Relaxed surfaces of Cr2B (I4/mcm)

Miller indices refer to the conventional cell with roughly a = 5.2 Å, c = 4.3 Å. A slab's termination, or an adsorbate's site, needn't be the most stable one. Unless it was free, the lattice is the bulk crystal's, which may come from another functional.

A (211) slab with OH added as an adsorbate (B20Cr40HO), relaxed in r2SCAN with the first 32 atoms held:
62
Lattice="3.2267 6.5718 0 -5.1522 6.5718 0 0 0 23.3324" pbc="T T F"
B -2.531 4.33 6.021
B 1.658 4.33 6.021
Cr -4.603 7.455 6.278
Cr -0.413 7.455 6.278
Cr -0.468 4.776 6.422
Cr -1.431 11.348 6.422
Cr -1.442 2.493 6.518
B 0.685 2.997 6.514
Cr -2.405 9.065 6.518
B -0.278 9.569 6.514
Cr -2.538 6.313 6.682
Cr 1.652 6.313 6.682
B -0.631 1.124 8.013
B -1.593 7.696 8.013
Cr -2.589 4.263 8.151
Cr 1.6 4.263 8.151
Cr -3.671 8.185 8.312
Cr 0.518 8.185 8.312
Cr -0.463 5.885 8.389
Cr -1.426 12.457 8.389
Cr -0.485 3.226 8.655
Cr -1.448 9.798 8.655
B -2.551 6.347 8.85
B 1.638 6.347 8.85
B 0.488 4.668 9.985
B -0.474 11.24 9.985
Cr -0.547 1.203 10.12
Cr -1.51 7.775 10.12
Cr -1.583 5.078 10.403
Cr -3.569 9.434 10.429
Cr 0.62 9.434 10.429
Cr -2.546 11.65 10.403
Cr -3.639 6.733 10.726
Cr 0.549 6.735 10.717
B -0.488 3.268 10.841
B -1.452 9.839 10.849
B -2.605 8.174 11.996
B 1.581 8.163 11.987
Cr 0.49 4.71 12.155
Cr -0.486 11.284 12.168
Cr 0.469 2.05 12.448
Cr -1.496 6.316 12.495
Cr 2.705 6.332 12.515
Cr -0.509 8.614 12.452
Cr -1.605 3.671 12.671
Cr -2.568 10.259 12.689
B -3.561 6.805 12.848
B 0.608 6.81 12.836
B -0.657 4.928 14.204
Cr -2.607 8.215 14.162
Cr 1.565 8.184 14.156
Cr 1.444 5.464 14.31
B -1.634 11.553 14.312
Cr 0.479 3.169 14.406
Cr -2.716 5.443 14.367
Cr -0.466 9.795 14.386
Cr -0.534 7.031 14.633
Cr -4.805 7.101 14.564
B -1.625 3.607 14.793
B -2.612 10.211 14.804
O -2.232 6.964 15.706
H -2.369 7.219 16.622

A (211) slab with OH added as an adsorbate (B20Cr40HO), relaxed in r2SCAN with the first 32 atoms held:
62
Lattice="3.2267 6.5718 0 -5.1522 6.5718 0 0 0 23.3324" pbc="T T F"
B -2.531 4.33 6.021
B 1.658 4.33 6.021
Cr -4.603 7.455 6.278
Cr -0.413 7.455 6.278
Cr -0.468 4.776 6.422
Cr -1.431 11.348 6.422
Cr -1.442 2.493 6.518
B 0.685 2.997 6.514
Cr -2.405 9.065 6.518
B -0.278 9.569 6.514
Cr -2.538 6.313 6.682
Cr 1.652 6.313 6.682
B -0.631 1.124 8.013
B -1.593 7.696 8.013
Cr -2.589 4.263 8.151
Cr 1.6 4.263 8.151
Cr -3.671 8.185 8.312
Cr 0.518 8.185 8.312
Cr -0.463 5.885 8.389
Cr -1.426 12.457 8.389
Cr -0.485 3.226 8.655
Cr -1.448 9.798 8.655
B -2.551 6.347 8.85
B 1.638 6.347 8.85
B 0.488 4.668 9.985
B -0.474 11.24 9.985
Cr -0.547 1.203 10.12
Cr -1.51 7.775 10.12
Cr -1.583 5.078 10.403
Cr -3.569 9.434 10.429
Cr 0.62 9.434 10.429
Cr -2.546 11.65 10.403
Cr -3.643 6.737 10.708
Cr 0.554 6.735 10.726
B -0.487 3.268 10.842
B -1.451 9.836 10.847
B -2.604 8.17 11.983
B 1.583 8.16 11.997
Cr 0.479 4.71 12.156
Cr -0.478 11.28 12.17
Cr 0.457 2.048 12.446
Cr -1.495 6.332 12.475
Cr 2.697 6.31 12.516
Cr -0.502 8.614 12.457
Cr -1.608 3.669 12.674
Cr -2.564 10.249 12.678
B -3.573 6.815 12.81
B 0.61 6.797 12.85
B -0.683 4.983 14.193
Cr -2.631 8.189 14.159
Cr 1.58 8.228 14.159
Cr -2.74 5.484 14.302
B -1.633 11.527 14.31
Cr 0.476 3.211 14.383
Cr 1.458 5.432 14.366
Cr -0.506 9.756 14.388
Cr -4.674 7.083 14.584
Cr -0.532 7.063 14.642
B -1.661 3.66 14.784
B -2.599 10.183 14.805
O 1.204 6.968 15.695
H 1.299 7.148 16.635

A (211) slab with OH added as an adsorbate (B20Cr40HO), relaxed in r2SCAN with the first 32 atoms held:
62
Lattice="3.2267 6.5718 0 -5.1522 6.5718 0 0 0 23.3324" pbc="T T F"
B -2.531 4.33 6.021
B 1.658 4.33 6.021
Cr -4.603 7.455 6.278
Cr -0.413 7.455 6.278
Cr -0.468 4.776 6.422
Cr -1.431 11.348 6.422
Cr -1.442 2.493 6.518
B 0.685 2.997 6.514
Cr -2.405 9.065 6.518
B -0.278 9.569 6.514
Cr -2.538 6.313 6.682
Cr 1.652 6.313 6.682
B -0.631 1.124 8.013
B -1.593 7.696 8.013
Cr -2.589 4.263 8.151
Cr 1.6 4.263 8.151
Cr -3.671 8.185 8.312
Cr 0.518 8.185 8.312
Cr -0.463 5.885 8.389
Cr -1.426 12.457 8.389
Cr -0.485 3.226 8.655
Cr -1.448 9.798 8.655
B -2.551 6.347 8.85
B 1.638 6.347 8.85
B 0.488 4.668 9.985
B -0.474 11.24 9.985
Cr -0.547 1.203 10.12
Cr -1.51 7.775 10.12
Cr -1.583 5.078 10.403
Cr -3.569 9.434 10.429
Cr 0.62 9.434 10.429
Cr -2.546 11.65 10.403
Cr -3.637 6.732 10.705
Cr 0.554 6.737 10.714
B -0.485 3.273 10.838
B -1.448 9.838 10.853
B -2.604 8.167 11.976
B 1.573 8.156 11.984
Cr 0.487 4.72 12.157
Cr -0.48 11.284 12.179
Cr 0.461 2.056 12.436
Cr -1.507 6.333 12.463
Cr 2.697 6.332 12.523
Cr -0.504 8.609 12.466
Cr -1.598 3.675 12.669
Cr -2.573 10.245 12.683
B -3.56 6.822 12.803
B 0.587 6.808 12.862
Cr -2.6 8.205 14.133
Cr 1.566 8.226 14.139
B -0.657 5.001 14.184
Cr -2.725 5.485 14.292
Cr 1.465 5.47 14.317
B -1.623 11.532 14.309
Cr 0.467 3.187 14.397
Cr -0.478 9.756 14.388
Cr -4.724 7.089 14.519
B -1.635 3.662 14.777
B -2.609 10.193 14.799
Cr -0.491 7.045 14.874
O -0.684 7.343 16.569
H -1.279 7.866 17.113

A (101) slab with OH added as an adsorbate (B18Cr36HO), relaxed in r2SCAN with the first 27 atoms held:
56
Lattice="-5.265 4.0491 0 -2.0383 -8.0981 0 0 0 22.9914" pbc="T T F"
Cr -3.458 -5.762 6.066
Cr -4.534 -1.713 6.066
Cr -5.609 2.337 6.066
B -5.564 -5.374 6.214
B -1.374 -5.374 6.214
B -2.45 -1.325 6.214
Cr -6.704 -3.447 6.49
Cr -2.514 -3.447 6.49
Cr -3.59 0.603 6.49
Cr -4.591 -3.925 7.48
Cr -5.666 0.124 7.48
Cr -1.477 0.124 7.48
B -5.734 -2.049 7.771
B -1.544 -2.049 7.771
B -2.62 2 7.771
Cr -2.544 -5.588 8.068
Cr -3.62 -1.539 8.068
Cr -4.695 2.51 8.068
Cr -6.69 -3.432 9.141
Cr -2.5 -3.432 9.141
Cr -3.576 0.617 9.141
B -4.584 -2.927 9.47
B -5.66 1.122 9.47
B -1.47 1.122 9.47
Cr -4.601 -5.077 9.696
Cr -5.677 -1.028 9.696
Cr -1.487 -1.028 9.696
Cr -2.477 -5.594 10.795
Cr -3.549 -1.542 10.799
Cr -4.627 2.507 10.796
B -2.499 -7.741 11.01
B -3.572 -3.697 11.016
B -4.643 0.36 11.019
Cr -5.66 -3.186 11.345
Cr -1.458 -3.195 11.34
Cr -2.534 0.861 11.363
Cr -4.526 -5.074 12.44
Cr -5.605 -1.047 12.402
Cr -1.429 -1.028 12.423
B -6.588 -4.564 12.74
B -2.416 -4.568 12.714
B -3.524 -0.531 12.754
Cr -2.453 -6.76 12.997
Cr -3.556 -2.694 12.98
Cr -4.639 1.359 13.018
Cr -1.421 -3.152 13.982
Cr -2.527 0.872 14.006
Cr -5.578 -3.179 14.124
B -1.528 -5.249 14.153
B -2.583 -1.262 14.254
B -3.663 2.782 14.289
Cr -3.61 -5 14.435
Cr -0.51 -0.839 14.43
Cr -4.681 -0.973 14.543
O -5.038 -2.357 15.858
H -4.254 -2.685 16.31

A (101) slab with OH added as an adsorbate (B18Cr36HO), relaxed in r2SCAN with the first 27 atoms held:
56
Lattice="-5.265 4.0491 0 -2.0383 -8.0981 0 0 0 22.9914" pbc="T T F"
Cr -3.458 -5.762 6.066
Cr -4.534 -1.713 6.066
Cr -5.609 2.337 6.066
B -5.564 -5.374 6.214
B -1.374 -5.374 6.214
B -2.45 -1.325 6.214
Cr -6.704 -3.447 6.49
Cr -2.514 -3.447 6.49
Cr -3.59 0.603 6.49
Cr -4.591 -3.925 7.48
Cr -5.666 0.124 7.48
Cr -1.477 0.124 7.48
B -5.734 -2.049 7.771
B -1.544 -2.049 7.771
B -2.62 2 7.771
Cr -2.544 -5.588 8.068
Cr -3.62 -1.539 8.068
Cr -4.695 2.51 8.068
Cr -6.69 -3.432 9.141
Cr -2.5 -3.432 9.141
Cr -3.576 0.617 9.141
B -4.584 -2.927 9.47
B -5.66 1.122 9.47
B -1.47 1.122 9.47
Cr -4.601 -5.077 9.696
Cr -5.677 -1.028 9.696
Cr -1.487 -1.028 9.696
Cr -2.481 -5.587 10.817
Cr -3.547 -1.528 10.795
Cr -4.626 2.503 10.799
B -2.496 -7.736 11.017
B -3.584 -3.686 10.97
B -4.653 0.357 11.016
Cr -1.469 -3.208 11.347
Cr -5.652 -3.187 11.35
Cr -2.54 0.862 11.359
Cr -4.522 -5.056 12.413
Cr -5.604 -1.052 12.435
Cr -1.415 -1.023 12.422
B -6.603 -4.56 12.725
B -2.405 -4.6 12.782
B -3.5 -0.532 12.785
Cr -3.495 -2.693 12.897
Cr -2.513 -6.749 13.025
Cr -4.631 1.345 13.013
Cr -5.588 -3.185 14.025
Cr -1.383 -3.159 14.003
Cr -2.502 0.887 14.018
B -2.547 -1.26 14.235
B -3.635 2.775 14.211
B -1.539 -5.285 14.267
Cr -0.477 -0.921 14.449
Cr -3.648 -4.635 14.523
Cr -4.662 -1.084 14.524
O -4.477 -2.934 15.661
H -5.006 -3.105 16.45

A (101) slab with OH added as an adsorbate (B18Cr36HO), relaxed in r2SCAN with the first 27 atoms held:
56
Lattice="-5.265 4.0491 0 -2.0383 -8.0981 0 0 0 22.9914" pbc="T T F"
Cr -3.458 -5.762 6.066
Cr -4.534 -1.713 6.066
Cr -5.609 2.337 6.066
B -5.564 -5.374 6.214
B -1.374 -5.374 6.214
B -2.45 -1.325 6.214
Cr -6.704 -3.447 6.49
Cr -2.514 -3.447 6.49
Cr -3.59 0.603 6.49
Cr -4.591 -3.925 7.48
Cr -5.666 0.124 7.48
Cr -1.477 0.124 7.48
B -5.734 -2.049 7.771
B -1.544 -2.049 7.771
B -2.62 2 7.771
Cr -2.544 -5.588 8.068
Cr -3.62 -1.539 8.068
Cr -4.695 2.51 8.068
Cr -6.69 -3.432 9.141
Cr -2.5 -3.432 9.141
Cr -3.576 0.617 9.141
B -4.584 -2.927 9.47
B -5.66 1.122 9.47
B -1.47 1.122 9.47
Cr -4.601 -5.077 9.696
Cr -5.677 -1.028 9.696
Cr -1.487 -1.028 9.696
Cr -2.476 -5.591 10.798
Cr -3.555 -1.536 10.805
Cr -4.627 2.507 10.801
B -2.496 -7.739 11.011
B -3.573 -3.692 11.015
B -4.646 0.364 11.007
Cr -1.461 -3.191 11.338
Cr -5.654 -3.178 11.351
Cr -2.541 0.854 11.361
Cr -4.52 -5.079 12.433
Cr -5.613 -1.03 12.383
Cr -1.43 -1.033 12.415
B -6.598 -4.579 12.721
B -2.402 -4.563 12.733
B -3.53 -0.536 12.771
Cr -2.469 -6.752 12.999
Cr -3.559 -2.701 13.007
Cr -4.654 1.342 13.019
Cr -5.612 -3.164 14.01
Cr -1.412 -3.158 14.007
Cr -2.5 0.897 13.999
B -1.465 -5.275 14.174
B -2.59 -1.251 14.223
B -3.661 2.803 14.283
Cr -3.594 -4.984 14.436
Cr -0.501 -0.795 14.425
Cr -4.64 -0.911 14.682
O -4.883 -0.865 16.42
H -5.696 -0.915 16.929
